Relaxed point defects in Cu2HgGeTe2S2 (Fmm2)

Each is one defect in a periodic cell, named by the atoms that it adds and removes. Nearby atoms may have rearranged, and its site needn't be the most stable one. Unless it was free, the lattice is the bulk crystal's, which may come from another functional.

One Cu vacancy (Cu11Ge6Hg6S12Te12), relaxed in r2SCAN:
47
Lattice="-4.1426 8.3323 5.6008 -4.1426 8.3323 -5.6008 -16.5705 8.3323 0" pbc="T T T"
S -10.562 12.515 -4.559
S -6.397 8.343 -4.526
S -14.265 12.503 -4.533
Ge -8.253 8.337 -3.223
Ge -12.411 12.488 -3.192
Ge -16.564 16.612 -3.237
Hg -8.245 12.484 -3.123
Hg -20.395 16.716 -3.126
Hg -16.66 12.401 -3.023
Te -4.149 6.136 -1.527
Te -8.279 6.363 -1.527
Te -8.342 10.262 -1.484
Te -12.413 14.461 -1.484
Te -16.564 14.71 -1.492
Te -8.3 14.702 -1.484
Te -16.565 18.575 -1.51
Te -20.719 18.92 -1.51
Te -16.384 10.203 -1.424
Te -12.614 10.628 -1.424
Cu -1.958 2.048 -0.027
Cu -10.336 6.233 0.017
Cu -6.214 6.249 0.009
Cu -6.242 10.367 -0.003
Cu -10.469 10.45 -0.027
Cu -18.662 14.598 0.017
Cu -14.499 14.69 0.032
Cu -18.642 18.748 0.047
Cu -14.471 18.796 -0.003
Cu -22.784 22.805 0.032
Cu -10.357 14.582 0.077
S -14.185 8.21 0.964
S -10.567 8.331 1.02
S -6.008 8.316 1.042
S -18.431 12.5 1.02
S -14.814 12.621 0.964
S -6.436 12.433 1.051
S -10.173 12.488 1.075
S -18.876 16.66 1.068
S -14.277 16.73 1.051
Ge -4.159 8.343 2.409
Ge -8.317 12.494 2.378
Ge -16.577 12.551 2.364
Hg -8.326 8.347 2.478
Hg -12.746 12.447 2.475
Hg -16.481 16.762 2.578
Te -8.229 10.569 4.117
Te -16.577 14.453 4.108
